Relaxed structures from a DFT study of these cases:
- an O vacancy with added F near the interface of SiO2 on the polar faces of GaN
- an O vacancy near the interface of SiO2 on the polar faces of GaN

They can include metastable forms and reference structures, such as a clean host or a free molecule. Learned potentials proposed many of the starting structures, and made any amorphous part.

A periodic cell (FGa79H6N75O72Si33, charge -2, net moment 1 μB), relaxed in r2SCAN:
266
Lattice="11.4786 0 0 -0.4415 11.4701 0 0.483 -0.349 25.1699" pbc="T T T"
N 2.299 8.889 0.412
N 8.462 7.245 0.495
N 4.601 11.155 0.577
N 9.384 4.222 0.674
N 6.255 4.922 0.717
N 3.227 5.774 0.693
N 0.117 6.517 0.698
N 5.416 8.056 0.664
N 1.894 0.503 0.828
N 1.017 3.511 0.827
N 10.714 9.606 0.803
N 7.728 10.396 0.811
N 10.321 1.228 0.882
N 7.205 1.966 0.867
N 4.12 2.767 0.939
Ga 10.26 7.779 1.249
Ga 4.076 9.39 1.205
Ga 3.728 0.927 1.336
Ga 8.02 5.472 1.261
Ga 1.882 7.1 1.253
Ga 7.204 8.592 1.319
Ga 1.031 10.132 1.315
Ga 6.767 0.156 1.372
Ga 8.983 2.472 1.425
Ga 2.771 4.037 1.427
Ga 11.125 4.777 1.356
Ga 5.004 6.243 1.357
Ga 0.569 1.748 1.489
Ga 5.89 3.228 1.509
Ga 9.459 10.929 1.482
N 8.073 5.538 3.237
N 1.908 7.091 3.219
N 10.262 7.823 3.223
N 4.102 9.361 3.19
N 6.768 0.167 3.32
N 3.694 0.936 3.3
N 2.781 4.024 3.35
N 11.156 4.768 3.301
N 5.001 6.298 3.286
N 7.204 8.582 3.258
N 1.032 10.115 3.261
N 0.595 1.725 3.396
N 8.966 2.483 3.364
N 5.888 3.236 3.412
N 9.429 10.892 3.394
Ga 3.228 5.822 3.941
Ga 0.132 6.57 3.898
Ga 8.521 7.305 3.934
Ga 5.426 8.093 3.913
Ga 2.361 8.856 3.921
Ga 10.752 9.587 3.949
Ga 4.558 11.124 3.947
Ga 1.928 0.425 3.954
Ga 10.302 1.216 4.018
Ga 7.21 1.946 4.009
Ga 4.105 2.724 3.99
Ga 1.012 3.521 3.994
Ga 9.388 4.282 3.967
Ga 6.33 5.042 3.977
Ga 7.65 10.361 3.971
N 0.145 6.574 5.847
N 1.92 0.433 5.886
N 10.309 1.211 5.945
N 7.208 1.963 5.934
N 4.114 2.738 5.922
N 1.019 3.514 5.912
N 9.393 4.284 5.905
N 6.329 5.05 5.911
N 3.248 5.822 5.872
N 8.527 7.319 5.882
N 5.448 8.093 5.863
N 2.371 8.865 5.863
N 10.763 9.608 5.887
N 7.657 10.37 5.91
N 4.568 11.133 5.89
Ga 3.678 0.937 6.549
Ga 2.788 4.044 6.53
Ga 11.17 4.795 6.537
Ga 1.914 7.084 6.525
Ga 10.294 7.835 6.544
Ga 6.772 0.175 6.568
Ga 0.616 1.716 6.564
Ga 8.975 2.489 6.566
Ga 5.893 3.264 6.562
Ga 8.079 5.553 6.603
Ga 5.008 6.322 6.575
Ga 7.206 8.588 6.569
Ga 4.134 9.352 6.563
Ga 1.048 10.129 6.56
Ga 9.435 10.879 6.558
N 2.785 4.062 8.442
N 1.925 7.087 8.444
N 6.784 0.188 8.503
N 3.682 0.949 8.476
N 0.638 1.718 8.498
N 8.977 2.481 8.49
N 5.902 3.276 8.498
N 11.169 4.791 8.458
N 5.023 6.321 8.519
N 10.287 7.85 8.476
N 7.215 8.597 8.511
N 4.155 9.352 8.497
N 1.066 10.144 8.499
N 9.455 10.885 8.497
N 8.073 5.55 8.55
Ga 4.097 2.771 9.046
Ga 10.34 1.229 9.106
Ga 1.035 3.531 9.124
Ga 9.421 4.262 9.148
Ga 0.157 6.585 9.106
Ga 7.678 10.379 9.138
Ga 4.562 11.146 9.144
Ga 1.945 0.445 9.225
Ga 7.209 1.984 9.154
Ga 3.242 5.826 9.166
Ga 8.541 7.337 9.216
Ga 5.465 8.087 9.244
Ga 2.384 8.847 9.161
Ga 10.798 9.603 9.161
Ga 6.303 5.043 9.258
N 4.055 2.814 10.921
N 10.357 1.235 11.025
N 1.02 3.553 11.036
N 0.152 6.6 10.989
N 7.195 1.992 11.104
N 9.417 4.222 11.068
N 3.257 5.838 11.073
N 2.398 8.837 11.061
N 10.839 9.635 11.121
N 7.727 10.397 11.083
N 4.575 11.185 11.066
N 1.998 0.456 11.23
N 8.525 7.322 11.161
N 5.496 8.087 11.201
N 6.273 5.005 11.277
Ga 9.518 10.919 11.514
Ga 11.192 4.838 11.642
Ga 6.789 0.185 11.687
Ga 3.8 1.077 11.684
Ga 8.994 2.446 11.72
Ga 5.771 3.163 11.712
Ga 2.769 4.072 11.737
Ga 0.633 1.795 11.84
Ga 8.107 5.504 11.764
Ga 1.895 7.07 11.787
Ga 1.147 10.086 11.839
Ga 4.932 6.339 11.943
Ga 10.348 7.82 11.861
Ga 7.256 8.631 11.861
Ga 4.13 9.387 11.86
O 4.889 2.051 13.182
H 2.776 3.992 13.261
H 1.793 6.94 13.3
O 6.641 -0.089 13.449
O 11.131 5.212 13.418
F 10.554 -0.173 13.485
O 8.954 1.871 13.473
O 8.421 5.245 13.52
O 1.329 9.716 13.626
O 7.353 8.981 13.666
O 4.742 6.355 13.792
Si 9.816 5.294 14.314
Si 6.912 10.334 14.425
Si 9.607 0.813 14.453
Si 4.925 2.388 14.782
O 6.087 3.541 14.9
Si 2.264 9.452 14.895
O 3.108 8.069 15.003
O 3.333 10.682 14.984
Si 3.871 6.644 15.117
O 8.219 11.136 15.06
O 3.468 2.902 15.276
O 9.868 4.033 15.332
O 2.742 5.461 15.349
O 9.78 6.625 15.292
O 10.582 1.489 15.54
O 5.332 1.149 15.74
O 5.863 10.12 15.658
O 0.904 3.424 15.787
Si 2.434 3.975 15.909
O 7.443 5.679 16.034
Si 4.566 11.042 15.96
Si 10.845 3.017 16.08
Si 6.805 4.178 16.204
O 1.386 9.503 16.255
Si 8.623 6.769 16.396
O 4.767 6.699 16.532
O 8.22 8.346 16.606
O 7.834 3.095 16.83
O 10.394 9.879 16.909
O 5.624 4.357 17.31
O 2.664 4.015 17.496
Si 8.918 9.526 17.484
Si 0.409 9.576 17.495
O 4.106 10.773 17.492
O 10.332 3.044 17.647
O 7.932 10.792 17.742
Si 5.266 5.851 17.837
O 9.149 6.33 17.875
Si 8.773 3.022 18.154
O 0.452 8.174 18.337
O 0.878 10.789 18.495
O 6.608 6.335 18.675
Si 2.726 4.806 18.878
O 4.065 5.728 18.921
Si 4.753 -0.212 19.012
O 8.48 1.656 18.956
O 9.271 9.051 19.006
Si 7.886 0.161 19.055
O 8.344 4.248 19.146
O 1.437 5.767 19.08
Si 8.138 5.862 19.054
O 6.298 0.189 19.201
O 3.895 1.146 19.257
Si 0.958 7.235 19.557
Si 1.101 -0.201 20.034
O 2.773 3.617 19.962
O 3.884 10.032 20.004
O 2.243 7.939 20.243
O 1.587 1.316 20.342
Si 3.044 2.066 20.29
Si 9.362 9.992 20.33
O 8.023 10.889 20.386
O 10.573 11.066 20.368
O 8.592 6.532 20.455
O 11.228 7 20.635
Si 2.765 9.308 20.929
O 1.503 10.318 21.031
Si 9.773 7.273 21.279
O 9.538 8.868 21.459
O 3.93 2.185 21.637
O 5.337 0.047 22.313
O 3.205 8.919 22.448
Si 4.826 1.491 22.773
O 9.66 6.723 22.824
O 5.735 8.984 23.374
O 6.05 2.26 23.516
O 4.916 4.486 23.486
O 11.076 4.598 23.514
O 2.331 5.091 23.532
O 1.086 7.685 23.509
O 9.789 2.248 23.589
O 8.363 4.413 23.598
O 6.984 6.591 23.638
O 1.129 1.221 23.704
O 7.795 -0.225 23.763
O 4.293 6.932 23.775
Si 2.267 8.728 23.777
O 8.342 8.665 23.791
O 1.647 10.239 23.847
Ga 5.607 10.724 23.762
O 9.92 10.683 23.784
O 3.703 1.068 23.931
Ga 6.605 4.023 23.946
Ga 0.755 5.924 23.916
Si 8.537 7.08 23.932
Si 9.796 3.787 24.024
Ga 10.866 0.92 24.088
Si 3.782 5.412 24.072
Si 5.745 7.589 24.069
Si 2.317 0.313 24.245
Si 8.457 10.199 24.214
H 7.665 1.583 25.011
H 1.507 3.111 24.974
H 11.144 9.373 24.957
H 4.675 2.443 25.094

A periodic cell (FGa79H6N75O72Si33, charge -2, net moment 1 μB), relaxed in r2SCAN:
266
Lattice="11.4786 0 0 -0.4415 11.4701 0 0.483 -0.349 25.1699" pbc="T T T"
N 2.311 8.875 0.411
N 8.47 7.23 0.499
N 4.609 11.143 0.583
N 9.395 4.207 0.675
N 6.265 4.906 0.719
N 3.237 5.759 0.694
N 0.128 6.503 0.7
N 5.425 8.042 0.666
N 1.903 0.489 0.826
N 1.025 3.494 0.827
N 10.723 9.591 0.805
N 7.736 10.386 0.822
N 10.329 1.213 0.884
N 7.215 1.951 0.872
N 4.131 2.749 0.941
Ga 4.085 9.377 1.209
Ga 3.734 0.911 1.344
Ga 8.03 5.456 1.265
Ga 1.893 7.087 1.255
Ga 10.269 7.764 1.253
Ga 7.213 8.579 1.324
Ga 1.041 10.117 1.314
Ga 6.774 0.143 1.383
Ga 8.994 2.457 1.431
Ga 2.78 4.02 1.425
Ga 11.136 4.762 1.358
Ga 5.015 6.228 1.358
Ga 0.578 1.731 1.492
Ga 5.9 3.212 1.513
Ga 9.469 10.915 1.489
N 8.084 5.518 3.239
N 1.919 7.073 3.221
N 10.272 7.803 3.227
N 4.113 9.343 3.192
N 6.779 0.147 3.329
N 3.701 0.915 3.306
N 2.791 4.002 3.346
N 11.167 4.747 3.303
N 5.014 6.28 3.287
N 7.215 8.564 3.263
N 1.041 10.097 3.26
N 0.604 1.703 3.399
N 8.978 2.461 3.369
N 5.899 3.215 3.416
N 9.44 10.872 3.4
Ga 3.241 5.799 3.936
Ga 0.143 6.549 3.9
Ga 8.53 7.284 3.938
Ga 5.437 8.075 3.915
Ga 2.371 8.842 3.921
Ga 1.935 0.404 3.964
Ga 10.313 1.195 4.031
Ga 7.222 1.927 4.016
Ga 4.114 2.703 3.993
Ga 1.024 3.498 3.995
Ga 9.398 4.26 3.97
Ga 6.341 5.021 3.98
Ga 10.763 9.568 3.953
Ga 7.662 10.342 3.98
Ga 4.568 11.105 3.954
N 1.925 0.406 5.897
N 7.221 1.938 5.939
N 4.123 2.712 5.922
N 1.031 3.485 5.91
N 9.401 4.256 5.907
N 6.342 5.023 5.913
N 3.265 5.794 5.863
N 0.158 6.548 5.851
N 8.537 7.292 5.887
N 5.461 8.072 5.865
N 2.382 8.851 5.862
N 10.775 9.583 5.892
N 7.673 10.345 5.921
N 4.58 11.111 5.895
N 10.322 1.184 5.958
Ga 2.797 4.018 6.535
Ga 11.181 4.758 6.531
Ga 1.94 7.065 6.502
Ga 10.303 7.813 6.539
Ga 6.784 0.151 6.574
Ga 3.684 0.912 6.557
Ga 0.627 1.693 6.588
Ga 8.988 2.462 6.579
Ga 5.9 3.235 6.563
Ga 8.091 5.524 6.608
Ga 5.021 6.298 6.571
Ga 7.218 8.564 6.575
Ga 4.146 9.331 6.566
Ga 1.054 10.105 6.579
Ga 9.452 10.853 6.578
N 2.794 4.034 8.444
N 11.176 4.748 8.449
N 1.966 7.069 8.413
N 6.8 0.157 8.507
N 3.685 0.916 8.478
N 0.651 1.698 8.516
N 8.993 2.453 8.501
N 5.908 3.243 8.496
N 5.041 6.299 8.512
N 10.296 7.814 8.479
N 7.231 8.567 8.521
N 4.171 9.327 8.5
N 1.062 10.111 8.524
N 9.479 10.846 8.52
N 8.081 5.518 8.564
Ga 4.099 2.736 9.048
Ga 0.203 6.542 9.011
Ga 4.571 11.125 9.148
Ga 10.362 1.2 9.152
Ga 7.221 1.955 9.156
Ga 1.047 3.502 9.171
Ga 9.432 4.229 9.159
Ga 6.299 5.006 9.25
Ga 3.264 5.796 9.153
Ga 8.545 7.302 9.207
Ga 5.476 8.062 9.248
Ga 2.399 8.826 9.164
Ga 10.806 9.56 9.19
Ga 7.694 10.354 9.152
Ga 1.944 0.425 9.271
N 4.049 2.775 10.922
N 0.248 6.566 10.875
N 10.36 1.18 11.048
N 7.199 1.968 11.099
N 1.028 3.574 11.08
N 9.422 4.198 11.098
N 3.299 5.819 11.057
N 2.424 8.811 11.066
N 7.739 10.356 11.093
N 4.591 11.161 11.066
N 1.995 0.408 11.241
N 8.555 7.278 11.191
N 5.529 8.058 11.207
N 10.825 9.515 11.219
N 6.261 4.968 11.259
Ga 9.531 10.885 11.547
Ga 11.198 4.852 11.608
Ga 10.391 7.64 11.649
Ga 6.803 0.162 11.683
Ga 3.776 1.034 11.682
Ga 9.018 2.386 11.714
Ga 5.764 3.118 11.708
Ga 2.785 4.054 11.739
Ga 8.07 5.443 11.763
Ga 1.955 7.043 11.752
Ga 4.951 6.317 11.947
Ga 7.27 8.616 11.879
Ga 4.156 9.373 11.863
Ga 1.173 10.068 11.857
Ga 0.654 1.821 12.199
O 10.704 5.977 13.104
O 4.904 2.035 13.185
H 2.896 4.054 13.262
H 1.762 6.874 13.258
O 6.624 -0.163 13.434
O 8.854 1.847 13.471
F 10.033 11.25 13.53
O 8.21 5.284 13.562
O 1.306 9.661 13.642
O 7.43 8.964 13.688
O 4.749 6.395 13.798
Si 9.639 5.524 14.244
Si 6.918 10.307 14.437
Si 9.553 0.83 14.458
Si 4.929 2.38 14.779
O 6.036 3.586 14.896
Si 2.245 9.452 14.915
O 10.084 4.178 15.016
O 3.069 8.058 15.025
O 3.321 10.678 14.999
Si 3.867 6.654 15.121
O 8.175 11.16 15.104
O 3.483 2.874 15.313
O 2.764 5.448 15.337
O 9.621 6.766 15.302
O 10.494 1.577 15.532
O 5.845 10.077 15.647
O 5.369 1.137 15.719
O 0.941 3.425 15.745
Si 10.853 3.119 15.949
Si 2.458 3.968 15.914
Si 4.575 11.036 15.953
O 7.346 5.772 16.051
Si 6.747 4.25 16.183
O 1.362 9.534 16.27
Si 8.493 6.88 16.435
O 4.739 6.719 16.549
O 7.862 3.217 16.733
O 8.107 8.45 16.656
O 10.357 9.902 16.899
O 5.603 4.382 17.334
O 10.313 3.263 17.502
O 2.635 4.044 17.508
Si 0.371 9.6 17.499
Si 8.877 9.609 17.499
O 4.145 10.797 17.499
O 7.907 10.882 17.746
Si 5.23 5.877 17.86
O 9.082 6.427 17.878
Si 8.783 3.134 18.07
O 0.412 8.187 18.323
O 0.829 10.805 18.512
O 6.562 6.377 18.705
O 8.521 1.754 18.863
Si 2.693 4.829 18.893
O 4.029 5.755 18.939
Si 4.771 -0.164 19.014
Si 7.891 0.277 19.046
O 9.243 9.142 19.02
O 8.326 4.311 19.105
O 1.405 5.793 19.107
Si 8.099 5.921 19.066
O 6.302 0.307 19.212
O 3.87 1.17 19.24
Si 0.937 7.276 19.555
O 2.759 3.642 19.977
O 3.917 10.07 20.005
Si 1.1 -0.174 20.054
O 2.235 7.994 20.202
O 1.576 1.349 20.345
Si 3.037 2.088 20.291
Si 9.338 10.065 20.355
O 8.037 11.021 20.384
O 10.583 11.093 20.434
O 8.571 6.573 20.465
O 11.207 7.079 20.641
Si 2.786 9.34 20.916
O 1.539 10.365 21.035
Si 9.748 7.327 21.287
O 9.466 8.915 21.468
O 3.943 2.185 21.627
O 5.34 0.04 22.32
O 3.215 8.909 22.428
Si 4.831 1.488 22.771
O 9.66 6.746 22.821
O 5.73 8.977 23.378
O 6.057 2.255 23.513
O 4.928 4.482 23.482
O 11.076 4.601 23.511
O 2.339 5.075 23.533
O 1.105 7.672 23.503
O 9.802 2.241 23.586
O 8.373 4.41 23.599
O 6.986 6.58 23.638
O 1.132 1.202 23.701
O 7.801 -0.235 23.768
O 4.294 6.925 23.777
Si 2.287 8.714 23.767
O 8.329 8.654 23.813
O 1.67 10.226 23.843
Ga 5.61 10.718 23.769
O 9.922 10.668 23.79
O 3.703 1.072 23.926
Ga 6.614 4.015 23.949
Ga 0.767 5.915 23.919
Si 8.537 7.069 23.939
Si 9.805 3.779 24.026
Ga 10.87 0.906 24.091
Si 3.79 5.401 24.073
Si 5.748 7.581 24.071
Si 2.325 0.302 24.243
Si 8.459 10.189 24.226
H 7.675 1.566 25.016
H 1.515 3.093 24.974
H 11.15 9.358 24.959
H 4.688 2.421 25.096

A periodic cell (FGa79H6N75O72Si33, charge -1), relaxed in r2SCAN:
266
Lattice="11.4786 0 0 -0.4415 11.4701 0 0.483 -0.349 25.1699" pbc="T T T"
N 2.314 8.876 0.42
N 8.472 7.23 0.506
N 4.612 11.145 0.592
N 9.397 4.208 0.685
N 6.266 4.908 0.728
N 3.239 5.761 0.704
N 0.131 6.505 0.709
N 5.426 8.044 0.676
N 1.905 0.489 0.835
N 1.028 3.496 0.835
N 10.725 9.592 0.814
N 7.738 10.387 0.833
N 10.332 1.214 0.892
N 7.218 1.952 0.881
N 4.132 2.75 0.951
Ga 4.087 9.379 1.212
Ga 3.736 0.912 1.346
Ga 8.033 5.457 1.266
Ga 1.896 7.09 1.258
Ga 10.271 7.765 1.254
Ga 7.215 8.58 1.326
Ga 1.045 10.118 1.316
Ga 6.776 0.144 1.386
Ga 8.997 2.458 1.433
Ga 2.782 4.022 1.428
Ga 11.138 4.764 1.36
Ga 5.017 6.231 1.362
Ga 0.581 1.732 1.495
Ga 5.903 3.214 1.516
Ga 9.472 10.917 1.492
N 8.087 5.521 3.247
N 1.922 7.076 3.231
N 10.274 7.806 3.235
N 4.116 9.346 3.204
N 6.781 0.149 3.339
N 3.704 0.917 3.316
N 11.17 4.75 3.31
N 5.016 6.283 3.297
N 7.217 8.566 3.272
N 1.044 10.099 3.27
N 0.607 1.706 3.406
N 8.981 2.463 3.377
N 5.902 3.217 3.424
N 2.793 4.005 3.354
N 9.443 10.875 3.409
Ga 3.243 5.802 3.936
Ga 0.145 6.551 3.898
Ga 8.533 7.286 3.936
Ga 5.439 8.078 3.917
Ga 2.373 8.845 3.924
Ga 1.936 0.407 3.963
Ga 10.316 1.198 4.031
Ga 7.225 1.93 4.015
Ga 4.116 2.706 3.992
Ga 1.026 3.5 3.995
Ga 9.401 4.262 3.969
Ga 6.345 5.024 3.979
Ga 10.766 9.571 3.953
Ga 7.666 10.344 3.979
Ga 4.57 11.107 3.956
N 1.926 0.41 5.904
N 7.225 1.942 5.945
N 4.125 2.717 5.928
N 1.034 3.488 5.917
N 9.404 4.26 5.913
N 6.345 5.026 5.919
N 3.267 5.798 5.872
N 0.161 6.552 5.859
N 8.54 7.295 5.894
N 5.463 8.077 5.88
N 2.385 8.856 5.876
N 10.777 9.587 5.899
N 7.677 10.348 5.929
N 4.582 11.115 5.909
N 10.325 1.188 5.965
Ga 3.683 0.921 6.549
Ga 2.797 4.021 6.532
Ga 11.183 4.76 6.528
Ga 1.94 7.066 6.498
Ga 10.306 7.816 6.536
Ga 6.792 0.156 6.567
Ga 0.629 1.698 6.587
Ga 8.992 2.466 6.577
Ga 5.903 3.238 6.559
Ga 8.095 5.526 6.603
Ga 5.024 6.298 6.563
Ga 7.225 8.568 6.569
Ga 4.148 9.336 6.567
Ga 1.053 10.111 6.576
Ga 9.455 10.857 6.577
N 2.794 4.042 8.448
N 1.967 7.072 8.42
N 6.807 0.163 8.513
N 3.683 0.93 8.479
N 0.656 1.702 8.522
N 8.996 2.456 8.506
N 5.91 3.245 8.499
N 11.179 4.752 8.453
N 5.045 6.298 8.516
N 10.3 7.819 8.483
N 7.24 8.572 8.528
N 4.172 9.335 8.531
N 1.06 10.116 8.535
N 9.479 10.85 8.528
N 8.084 5.522 8.567
Ga 4.101 2.749 9.045
Ga 0.2 6.543 9.008
Ga 2.376 8.824 9.14
Ga 4.579 11.164 9.11
Ga 10.366 1.206 9.152
Ga 7.227 1.963 9.154
Ga 1.048 3.507 9.172
Ga 9.435 4.232 9.155
Ga 6.308 5.003 9.243
Ga 3.265 5.798 9.152
Ga 8.556 7.302 9.205
Ga 5.501 8.047 9.207
Ga 10.799 9.562 9.193
Ga 7.701 10.36 9.158
Ga 1.945 0.434 9.274
N 4.053 2.783 10.922
N 0.255 6.579 10.874
N 10.366 1.188 11.051
N 7.193 1.967 11.103
N 1.03 3.583 11.086
N 9.423 4.203 11.098
N 3.301 5.829 11.058
N 2.427 8.819 11.09
N 7.744 10.362 11.107
N 4.591 11.183 11.065
N 2.005 0.409 11.247
N 8.552 7.283 11.189
N 5.528 8.073 11.229
N 10.828 9.513 11.229
N 6.261 4.977 11.257
Ga 4.181 9.385 11.463
Ga 11.196 4.861 11.605
Ga 9.541 10.894 11.553
Ga 6.824 0.173 11.713
Ga 3.763 1.065 11.712
Ga 9.02 2.393 11.71
Ga 5.767 3.126 11.709
Ga 2.785 4.058 11.741
Ga 10.39 7.632 11.675
Ga 8.072 5.447 11.763
Ga 1.948 7.024 11.767
Ga 7.301 8.623 11.898
Ga 1.149 10.091 11.874
Ga 4.948 6.294 11.96
Ga 0.648 1.835 12.209
O 10.68 6.014 13.088
O 4.904 2.01 13.181
H 2.924 4.059 13.261
H 1.756 6.883 13.272
O 8.799 1.807 13.445
O 6.07 11.144 13.406
F 10.021 11.245 13.533
O 8.202 5.29 13.559
O 1.33 9.654 13.636
O 7.437 8.911 13.713
O 4.754 6.415 13.795
Si 9.631 5.533 14.241
Si 9.523 0.822 14.45
Si 6.895 10.25 14.452
Si 4.926 2.368 14.781
O 6.028 3.58 14.881
Si 2.246 9.446 14.928
O 10.099 4.171 14.966
O 3.072 8.053 14.991
O 3.352 10.649 14.956
Si 3.867 6.646 15.125
O 8.128 11.157 15.071
O 3.479 2.857 15.312
O 2.771 5.432 15.32
O 9.622 6.758 15.31
O 10.465 1.579 15.508
O 5.383 1.116 15.7
O 0.939 3.408 15.723
O 5.84 10.041 15.678
Si 10.847 3.119 15.929
Si 2.454 3.956 15.912
O 7.339 5.773 16.039
Si 4.575 11.02 15.955
Si 6.739 4.251 16.172
O 1.377 9.544 16.28
Si 8.487 6.876 16.439
O 4.733 6.722 16.547
O 7.857 3.218 16.712
O 8.11 8.448 16.652
O 10.366 9.887 16.883
O 5.589 4.381 17.314
O 10.304 3.273 17.475
O 2.616 4.045 17.503
Si 0.373 9.596 17.507
Si 8.89 9.601 17.499
O 4.106 10.802 17.488
O 7.926 10.88 17.726
Si 5.223 5.873 17.858
O 9.074 6.422 17.879
Si 8.776 3.134 18.054
O 0.421 8.178 18.314
O 0.818 10.802 18.52
O 6.556 6.368 18.698
O 8.518 1.75 18.838
Si 2.683 4.825 18.895
O 4.019 5.751 18.93
Si 4.763 -0.17 19.009
Si 7.893 0.271 19.024
O 9.26 9.142 19.018
O 8.318 4.303 19.093
O 1.397 5.787 19.115
Si 8.093 5.914 19.067
O 6.301 0.289 19.171
O 3.873 1.166 19.249
Si 0.933 7.273 19.559
O 2.762 3.636 19.973
O 3.918 10.061 19.998
Si 1.097 -0.176 20.064
O 2.231 7.991 20.205
O 1.574 1.347 20.347
Si 3.036 2.084 20.299
Si 9.335 10.065 20.357
O 8.033 11.02 20.365
O 8.564 6.565 20.465
O 10.582 11.088 20.451
O 11.197 7.088 20.638
Si 2.788 9.336 20.917
O 1.545 10.366 21.038
Si 9.738 7.326 21.288
O 9.442 8.912 21.468
O 3.937 2.186 21.638
O 5.343 0.045 22.321
O 3.218 8.908 22.429
Si 4.832 1.491 22.777
O 9.656 6.745 22.822
O 5.729 8.98 23.389
O 6.058 2.256 23.522
O 4.93 4.486 23.491
O 11.077 4.603 23.521
O 2.34 5.072 23.545
O 1.109 7.672 23.511
O 9.8 2.242 23.599
O 8.376 4.415 23.613
O 6.984 6.58 23.646
O 1.135 1.202 23.711
O 7.803 -0.233 23.78
O 4.292 6.928 23.788
Si 2.293 8.713 23.769
O 8.328 8.653 23.826
Ga 5.613 10.722 23.77
O 9.925 10.666 23.801
O 3.709 1.07 23.937
Ga 0.769 5.915 23.923
Si 8.536 7.068 23.943
O 1.676 10.225 23.852
Si 9.807 3.781 24.033
Ga 6.616 4.016 23.953
Ga 10.872 0.906 24.094
Si 3.791 5.402 24.081
Si 5.748 7.582 24.078
Si 2.329 0.302 24.249
Si 8.461 10.188 24.234
H 7.678 1.567 25.025
H 1.518 3.094 24.982
H 11.152 9.36 24.967
H 4.689 2.422 25.105
